Relaxed structures: Cs4Ca2Cl4IBr3

In Cs4Ca2Cl4IBr3, a fraction x of the Ca atoms was replaced by Ba. Every composition used one cell of 14 atoms with 2 of these sites, and the atoms and the lattice relaxed.

Cs4BaCaCl4IBr3 (Amm2), unstable to distortion according to a learned potential, relaxed in PBEsol (VASP):
{"group": "Amm2", "cell": {"a": 7.903, "b": 7.904, "c": 18.328}, "sites": [["Ba", "2a", 0, 0, 0.0002], ["Br", "2a", 0, 0, 0.1703], ["Br", "2a", 0, 0, 0.83], ["Br", "2b", 0.5, 0, 0.6615], ["Ca", "2b", 0.5, 0, 0.5063], ["Cl", "8f", 0.2624, 0.2378, 0.5015], ["Cs", "2a", 0, 0, 0.3625], ["Cs", "2a", 0, 0, 0.6384], ["Cs", "2b", 0.5, 0, 0.1327], ["Cs", "2b", 0.5, 0, 0.8573], ["I", "2b", 0.5, 0, 0.3347]]}

Cs4BaCaCl4IBr3 (Amm2), unstable to distortion according to a learned potential, relaxed in r2SCAN (VASP):
{"group": "Amm2", "cell": {"a": 8.0, "b": 8.001, "c": 18.632}, "sites": [["Ba", "2a", 0, 0, 0.0004], ["Br", "2a", 0, 0, 0.1699], ["Br", "2a", 0, 0, 0.8307], ["Br", "2b", 0.5, 0, 0.6605], ["Ca", "2b", 0.5, 0, 0.506], ["Cl", "8f", 0.2627, 0.2374, 0.5015], ["Cs", "2a", 0, 0, 0.3628], ["Cs", "2a", 0, 0, 0.6387], ["Cs", "2b", 0.5, 0, 0.1327], ["Cs", "2b", 0.5, 0, 0.8576], ["I", "2b", 0.5, 0, 0.3348]]}

Cs4Ba2Cl4IBr3 (Amm2), unstable to distortion according to a learned potential, relaxed in PBEsol (VASP):
{"group": "Amm2", "cell": {"a": 8.278, "b": 8.282, "c": 18.518}, "sites": [["Ba", "2a", 0, 0, 0.9997], ["Ba", "2b", 0.5, 0, 0.507], ["Br", "2a", 0, 0, 0.1689], ["Br", "2a", 0, 0, 0.8304], ["Br", "2b", 0.5, 0, 0.6741], ["Cl", "8f", 0.2524, 0.2481, 0.0013], ["Cs", "2a", 0, 0, 0.3577], ["Cs", "2a", 0, 0, 0.6421], ["Cs", "2b", 0.5, 0, 0.1277], ["Cs", "2b", 0.5, 0, 0.862], ["I", "2b", 0.5, 0, 0.3252]]}

Cs4Ba2Cl4IBr3 (Amm2), unstable to distortion according to a learned potential, relaxed in r2SCAN (VASP):
{"group": "Amm2", "cell": {"a": 8.378, "b": 8.38, "c": 18.827}, "sites": [["Ba", "2a", 0, 0, 0.9999], ["Ba", "2b", 0.5, 0, 0.5068], ["Br", "2a", 0, 0, 0.1686], ["Br", "2a", 0, 0, 0.8311], ["Br", "2b", 0.5, 0, 0.6734], ["Cl", "8f", 0.2515, 0.249, 0.0011], ["Cs", "2a", 0, 0, 0.3587], ["Cs", "2a", 0, 0, 0.6419], ["Cs", "2b", 0.5, 0, 0.1279], ["Cs", "2b", 0.5, 0, 0.862], ["I", "2b", 0.5, 0, 0.3254]]}
